Relaxed crystal structures

Gd8AuGa7O24 (P-1), relaxed in r2SCAN:
{"group": "P-1", "cell": {"a": 7.98, "b": 7.554, "c": 7.697, "alpha": 90.24, "beta": 93.92, "gamma": 89.76}, "sites": [["Au", "1a", 0, 0, 0], ["Ga", "1b", 0, 0, 0.5], ["Ga", "1c", 0, 0.5, 0], ["Ga", "1d", 0.5, 0, 0], ["Ga", "1e", 0.5, 0.5, 0], ["Ga", "1f", 0.5, 0, 0.5], ["Ga", "1g", 0, 0.5, 0.5], ["Ga", "1h", 0.5, 0.5, 0.5], ["Gd", "2i", 0.2804, 0.2499, 0.2019], ["Gd", "2i", 0.7692, 0.2511, 0.699], ["Gd", "2i", 0.2928, 0.2523, 0.7175], ["Gd", "2i", 0.7877, 0.25, 0.2241], ["O", "2i", 0.5384, 0.2594, 0.0699], ["O", "2i", 0.0311, 0.2496, 0.5669], ["O", "2i", 0.9215, 0.2524, 0.962], ["O", "2i", 0.4401, 0.252, 0.464], ["O", "2i", 0.285, 0.0596, 0.932], ["O", "2i", 0.7539, 0.0474, 0.4454], ["O", "2i", 0.0565, 0.0577, 0.2548], ["O", "2i", 0.5657, 0.0453, 0.7425], ["O", "2i", 0.2458, 0.4462, 0.948], ["O", "2i", 0.7518, 0.4505, 0.4481], ["O", "2i", 0.053, 0.4467, 0.248], ["O", "2i", 0.5522, 0.4476, 0.7484]]}

Gd8AgGa7O24 (P-1), relaxed in r2SCAN:
{"group": "P-1", "cell": {"a": 7.898, "b": 7.581, "c": 7.696, "alpha": 90.2, "beta": 93.56, "gamma": 89.71}, "sites": [["Ag", "1a", 0, 0, 0], ["Ga", "1b", 0, 0, 0.5], ["Ga", "1c", 0, 0.5, 0], ["Ga", "1d", 0.5, 0, 0], ["Ga", "1e", 0.5, 0.5, 0], ["Ga", "1f", 0.5, 0, 0.5], ["Ga", "1g", 0, 0.5, 0.5], ["Ga", "1h", 0.5, 0.5, 0.5], ["Gd", "2i", 0.2794, 0.2502, 0.204], ["Gd", "2i", 0.7696, 0.2508, 0.7018], ["Gd", "2i", 0.2928, 0.2509, 0.7206], ["Gd", "2i", 0.7884, 0.2502, 0.2249], ["O", "2i", 0.5382, 0.2576, 0.0679], ["O", "2i", 0.0319, 0.2495, 0.566], ["O", "2i", 0.9241, 0.2552, 0.9626], ["O", "2i", 0.4398, 0.2515, 0.4644], ["O", "2i", 0.278, 0.0582, 0.9375], ["O", "2i", 0.7529, 0.0478, 0.4463], ["O", "2i", 0.0557, 0.0568, 0.2552], ["O", "2i", 0.5614, 0.0469, 0.7438], ["O", "2i", 0.2471, 0.4466, 0.9488], ["O", "2i", 0.7511, 0.4501, 0.4488], ["O", "2i", 0.0521, 0.4469, 0.2491], ["O", "2i", 0.5515, 0.4481, 0.7489]]}

Gd8AgGa7O24 (P21/c), relaxed in r2SCAN:
{"group": "P2_1/c", "cell": {"a": 11.968, "b": 7.576, "c": 11.367, "beta": 116.85}, "sites": [["Ag", "2a", 0, 0, 0], ["Ga", "2c", 0, 0, 0.5], ["Ga", "4e", 0.252, 0.007, 0.3876], ["Ga", "4e", 0.5013, 0.0011, 0.7513], ["Ga", "4e", 0.7474, 0.0019, 0.1225], ["Gd", "4e", 0.243, 0.248, 0.1637], ["Gd", "4e", 0.7347, 0.2497, 0.3976], ["Gd", "4e", 0.0012, 0.255, 0.2834], ["Gd", "4e", 0.5113, 0.2491, 0.5403], ["O", "4e", 0.3063, 0.2567, 0.3926], ["O", "4e", 0.7956, 0.2512, 0.6268], ["O", "4e", 0.944, 0.2538, 0.9544], ["O", "4e", 0.4519, 0.2495, 0.2123], ["O", "4e", 0.1103, 0.0599, 0.2292], ["O", "4e", 0.5985, 0.0528, 0.9479], ["O", "4e", 0.099, 0.0478, 0.7038], ["O", "4e", 0.5985, 0.0484, 0.4482], ["O", "4e", 0.1562, 0.0576, 0.9807], ["O", "4e", 0.6499, 0.0487, 0.7239], ["O", "4e", 0.1547, 0.0497, 0.491], ["O", "4e", 0.6493, 0.0513, 0.2234]]}

Gd8AgGa7O24 (P-1), relaxed in HSE06:
{"group": "P-1", "cell": {"a": 7.907, "b": 7.57, "c": 7.692, "alpha": 90.15, "beta": 93.61, "gamma": 89.67}, "sites": [["Ag", "1a", 0, 0, 0], ["Ga", "1b", 0, 0, 0.5], ["Ga", "1c", 0, 0.5, 0], ["Ga", "1d", 0.5, 0, 0], ["Ga", "1e", 0.5, 0.5, 0], ["Ga", "1f", 0.5, 0, 0.5], ["Ga", "1g", 0, 0.5, 0.5], ["Ga", "1h", 0.5, 0.5, 0.5], ["Gd", "2i", 0.2797, 0.2502, 0.2035], ["Gd", "2i", 0.7701, 0.2505, 0.7017], ["Gd", "2i", 0.2928, 0.2513, 0.7203], ["Gd", "2i", 0.7885, 0.2503, 0.2246], ["O", "2i", 0.5381, 0.258, 0.0692], ["O", "2i", 0.0319, 0.2493, 0.5666], ["O", "2i", 0.9244, 0.2522, 0.963], ["O", "2i", 0.4385, 0.2517, 0.4645], ["O", "2i", 0.279, 0.059, 0.9375], ["O", "2i", 0.754, 0.0485, 0.4464], ["O", "2i", 0.0555, 0.0565, 0.2523], ["O", "2i", 0.5618, 0.0471, 0.743], ["O", "2i", 0.2471, 0.4468, 0.9486], ["O", "2i", 0.7518, 0.4496, 0.4487], ["O", "2i", 0.0522, 0.4469, 0.2482], ["O", "2i", 0.5516, 0.4474, 0.7484]]}

Gd8MnGa7O24 (P21/c), relaxed in r2SCAN:
{"group": "P2_1/c", "cell": {"a": 11.956, "b": 7.587, "c": 11.171, "beta": 117.14}, "sites": [["Mn", "2a", 0, 0, 0], ["Ga", "2c", 0, 0, 0.5], ["Ga", "4e", 0.2505, 0.0021, 0.3795], ["Ga", "4e", 0.5002, 0.0003, 0.7501], ["Ga", "4e", 0.7495, 0.0012, 0.1237], ["Gd", "4e", 0.2417, 0.2485, 0.1559], ["Gd", "4e", 0.741, 0.2502, 0.3999], ["Gd", "4e", 0.006, 0.2512, 0.2846], ["Gd", "4e", 0.5087, 0.2498, 0.536], ["O", "4e", 0.3001, 0.2535, 0.3885], ["O", "4e", 0.7978, 0.2507, 0.6318], ["O", "4e", 0.9518, 0.2472, 0.962], ["O", "4e", 0.4514, 0.2498, 0.2119], ["O", "4e", 0.105, 0.0533, 0.2116], ["O", "4e", 0.6006, 0.0513, 0.9487], ["O", "4e", 0.0993, 0.0478, 0.7013], ["O", "4e", 0.5998, 0.0497, 0.4491], ["O", "4e", 0.1477, 0.0496, 0.9769], ["O", "4e", 0.6497, 0.0496, 0.7235], ["O", "4e", 0.1515, 0.05, 0.4814], ["O", "4e", 0.6495, 0.0512, 0.2235]]}

Gd8AgGa7O24 (P21/c), relaxed in r2SCAN:
{"group": "P2_1/c", "cell": {"a": 12.432, "b": 7.575, "c": 10.684, "beta": 113.96}, "sites": [["Ag", "2a", 0, 0, 0], ["Ga", "2c", 0, 0, 0.5], ["Ga", "4e", 0.2541, 0.0009, 0.3859], ["Ga", "4e", 0.4998, 0.0018, 0.7495], ["Ga", "4e", 0.7444, -0.0028, 0.1195], ["Gd", "4e", 0.039, 0.2485, 0.2558], ["Gd", "4e", 0.5329, 0.2481, 0.508], ["Gd", "4e", 0.2877, 0.2472, 0.1564], ["Gd", "4e", 0.7801, 0.2522, 0.3902], ["O", "4e", 0.2361, 0.2546, 0.4263], ["O", "4e", 0.7318, 0.2544, 0.6595], ["O", "4e", 0.9808, 0.2549, 0.9331], ["O", "4e", 0.4872, 0.2478, 0.1954], ["O", "4e", 0.1711, 0.0536, 0.1992], ["O", "4e", 0.6491, 0.0507, 0.9206], ["O", "4e", 0.152, 0.0527, 0.678], ["O", "4e", 0.6524, 0.0502, 0.4212], ["O", "4e", 0.8995, 0.056, 0.1035], ["O", "4e", 0.4017, 0.0539, 0.8526], ["O", "4e", 0.9028, 0.0529, 0.5987], ["O", "4e", 0.4082, 0.046, 0.3594]]}

Gd8CuGa7O24 (P21/c), relaxed in r2SCAN:
{"group": "P2_1/c", "cell": {"a": 11.996, "b": 7.606, "c": 11.085, "beta": 117.51}, "sites": [["Cu", "2a", 0, 0, 0], ["Ga", "2c", 0, 0, 0.5], ["Ga", "4e", 0.2506, 0, 0.376], ["Ga", "4e", 0.4997, -0.0005, 0.7498], ["Ga", "4e", 0.7493, 0.0016, 0.1264], ["Gd", "4e", 0.2405, 0.2482, 0.1506], ["Gd", "4e", 0.7431, 0.2524, 0.4019], ["Gd", "4e", 0.0076, 0.2538, 0.2851], ["Gd", "4e", 0.5072, 0.2498, 0.5341], ["O", "4e", 0.2975, 0.2506, 0.3845], ["O", "4e", 0.798, 0.2493, 0.6351], ["O", "4e", 0.9515, 0.2506, 0.9612], ["O", "4e", 0.451, 0.2505, 0.2113], ["O", "4e", 0.0995, 0.0513, 0.2005], ["O", "4e", 0.5999, 0.05, 0.9498], ["O", "4e", 0.1005, 0.0488, 0.6989], ["O", "4e", 0.5999, 0.0504, 0.4497], ["O", "4e", 0.1515, 0.0497, 0.9746], ["O", "4e", 0.65, 0.0492, 0.7245], ["O", "4e", 0.1497, 0.0504, 0.4741], ["O", "4e", 0.6497, 0.0521, 0.2246]]}

Gd8AgGa7O24 (P21/m), relaxed in r2SCAN:
{"group": "P2_1/m", "cell": {"a": 11.97, "b": 7.59, "c": 11.328, "beta": 116.87}, "sites": [["Ag", "2a", 0, 0, 0], ["Ga", "2c", 0, 0, 0.5], ["Ga", "4f", 0.2555, 0.0046, 0.3881], ["Ga", "4f", 0.5007, -0.0024, 0.7509], ["Ga", "4f", 0.7509, 0.0014, 0.1257], ["Gd", "2e", 0.2423, 0.25, 0.1661], ["Gd", "2e", 0.244, 0.25, 0.6576], ["Gd", "2e", 0.7403, 0.25, 0.3978], ["Gd", "2e", 0.7315, 0.25, 0.8985], ["Gd", "2e", 0.0078, 0.25, 0.2927], ["Gd", "2e", -0.0034, 0.25, 0.7731], ["Gd", "2e", 0.5163, 0.25, 0.5442], ["Gd", "2e", 0.5044, 0.25, 0.0341], ["O", "2e", 0.3125, 0.25, 0.3992], ["O", "2e", 0.2966, 0.25, 0.8837], ["O", "2e", 0.7899, 0.25, 0.6225], ["O", "2e", 0.8016, 0.25, 0.1324], ["O", "2e", 0.9366, 0.25, 0.9402], ["O", "2e", 0.9519, 0.25, 0.4654], ["O", "2e", 0.449, 0.25, 0.2073], ["O", "2e", 0.4552, 0.25, 0.7179], ["O", "4f", 0.1113, 0.0567, 0.2279], ["O", "4f", 0.6004, 0.0496, 0.9521], ["O", "4f", 0.0985, 0.0483, 0.7022], ["O", "4f", 0.5966, 0.0512, 0.4445], ["O", "4f", 0.1569, 0.0559, 0.9817], ["O", "4f", 0.65, 0.0485, 0.7251], ["O", "4f", 0.1544, 0.0497, 0.4877], ["O", "4f", 0.6491, 0.0514, 0.2222]]}

Gd8AgGa7O24 (P1), relaxed in r2SCAN:
{"group": "P1", "cell": {"a": 12.074, "b": 7.608, "c": 11.302, "alpha": 89.77, "beta": 117.89, "gamma": 90.01}, "sites": [["Ag", "1a", 1.0001, -0.0001, 1.0006], ["Ag", "1a", 0.258, 0.0054, 0.3893], ["Ga", "1a", 0.5034, 0, 0.7544], ["Ga", "1a", 0.7502, 0.0036, 0.1281], ["Ga", "1a", 0.9952, 0.0021, 0.5043], ["Ga", "1a", 0.2515, -0.0037, 0.8714], ["Ga", "1a", 0.5032, -0.002, 0.2443], ["Ga", "1a", 0.7458, -0.0047, 0.6168], ["Ga", "1a", 0.002, 0.4976, 0.0029], ["Ga", "1a", 0.251, 0.5005, 0.3774], ["Ga", "1a", 0.4989, 0.5039, 0.7477], ["Ga", "1a", 0.752, 0.4991, 0.1242], ["Ga", "1a", -0.0004, 0.4978, 0.5026], ["Ga", "1a", 0.2484, 0.4983, 0.8759], ["Ga", "1a", 0.5013, 0.5005, 0.2479], ["Ga", "1a", 0.7489, 0.5018, 0.6222], ["Gd", "1a", 0.2483, 0.2484, 0.1593], ["Gd", "1a", 0.2442, 0.2508, 0.6578], ["Gd", "1a", 0.7372, 0.2516, 0.4007], ["Gd", "1a", 0.7368, 0.2521, 0.9014], ["Gd", "1a", 0.0089, 0.2494, 0.2954], ["Gd", "1a", 0.0032, 0.2481, 0.7819], ["Gd", "1a", 0.5172, 0.2513, 0.5431], ["Gd", "1a", 0.5068, 0.2522, 0.0332], ["Gd", "1a", 0.7579, 0.7494, 0.841], ["Gd", "1a", 0.761, 0.7465, 0.3455], ["Gd", "1a", 0.2552, 0.7499, 0.5988], ["Gd", "1a", 0.2631, 0.7511, 0.0958], ["Gd", "1a", 0.9918, 0.7476, 0.7126], ["Gd", "1a", 0.9913, 0.7488, 0.2168], ["Gd", "1a", 0.4883, 0.7503, 0.4549], ["Gd", "1a", 0.4954, 0.7469, 0.9652], ["O", "1a", 0.3141, 0.2681, 0.3883], ["O", "1a", 0.2973, 0.2489, 0.8852], ["O", "1a", 0.7935, 0.2519, 0.6307], ["O", "1a", 0.8019, 0.2501, 0.1338], ["O", "1a", 0.9441, 0.2533, 0.9524], ["O", "1a", 0.9442, 0.254, 0.4624], ["O", "1a", 0.4549, 0.2526, 0.208], ["O", "1a", 0.4537, 0.2511, 0.7131], ["O", "1a", 0.6934, 0.7455, 0.6093], ["O", "1a", 0.7051, 0.7513, 0.1156], ["O", "1a", 0.1954, 0.7365, 0.3708], ["O", "1a", 0.2007, 0.7479, 0.8647], ["O", "1a", 0.0564, 0.7446, 0.0492], ["O", "1a", 0.0455, 0.7459, 0.5386], ["O", "1a", 0.5519, 0.7503, 0.7947], ["O", "1a", 0.5538, 0.7471, 0.2852], ["O", "1a", 0.11, 0.0558, 0.22], ["O", "1a", 0.8903, 0.9402, 0.7767], ["O", "1a", 0.602, 0.0525, 0.9517], ["O", "1a", 0.4026, 0.9507, 0.0421], ["O", "1a", 0.0956, 0.0448, 0.7068], ["O", "1a", 0.9013, 0.9526, 0.2986], ["O", "1a", 0.5983, 0.0493, 0.4482], ["O", "1a", 0.4131, 0.9432, 0.5608], ["O", "1a", 0.155, 0.0528, 0.9791], ["O", "1a", 0.8469, 0.9446, 0.0235], ["O", "1a", 0.6526, 0.0493, 0.7287], ["O", "1a", 0.358, 0.9477, 0.2594], ["O", "1a", 0.1417, 0.0556, 0.4945], ["O", "1a", 0.8441, 0.9507, 0.515], ["O", "1a", 0.6506, 0.0525, 0.223], ["O", "1a", 0.3499, 0.9507, 0.7732], ["O", "1a", 0.0999, 0.4425, 0.2007], ["O", "1a", 0.9002, 0.5501, 0.8005], ["O", "1a", 0.601, 0.4503, 0.9504], ["O", "1a", 0.4003, 0.5496, 0.0478], ["O", "1a", 0.0994, 0.4463, 0.7016], ["O", "1a", 0.9016, 0.5487, 0.2999], ["O", "1a", 0.5979, 0.4497, 0.447], ["O", "1a", 0.4015, 0.557, 0.5523], ["O", "1a", 0.1495, 0.4454, 0.9768], ["O", "1a", 0.8512, 0.5518, 0.0234], ["O", "1a", 0.6506, 0.4513, 0.7258], ["O", "1a", 0.3503, 0.5555, 0.2721], ["O", "1a", 0.1499, 0.4425, 0.4779], ["O", "1a", 0.8484, 0.5519, 0.525], ["O", "1a", 0.652, 0.45, 0.2228], ["O", "1a", 0.3499, 0.5507, 0.7755]]}
